Relaxed crystal structures

ZrFe3 (R-3m), relaxed in r2SCAN:
{"group": "R-3m", "cell": {"a": 4.97, "c": 24.014}, "sites": [["Zr", "3a", 0, 0, 0], ["Zr", "6c", 0, 0, 0.1418], ["Fe", "3b", 0, 0, 0.5], ["Fe", "6c", 0, 0, 0.3329], ["Fe", "18h", 0.5006, 0.4994, 0.0832]]}
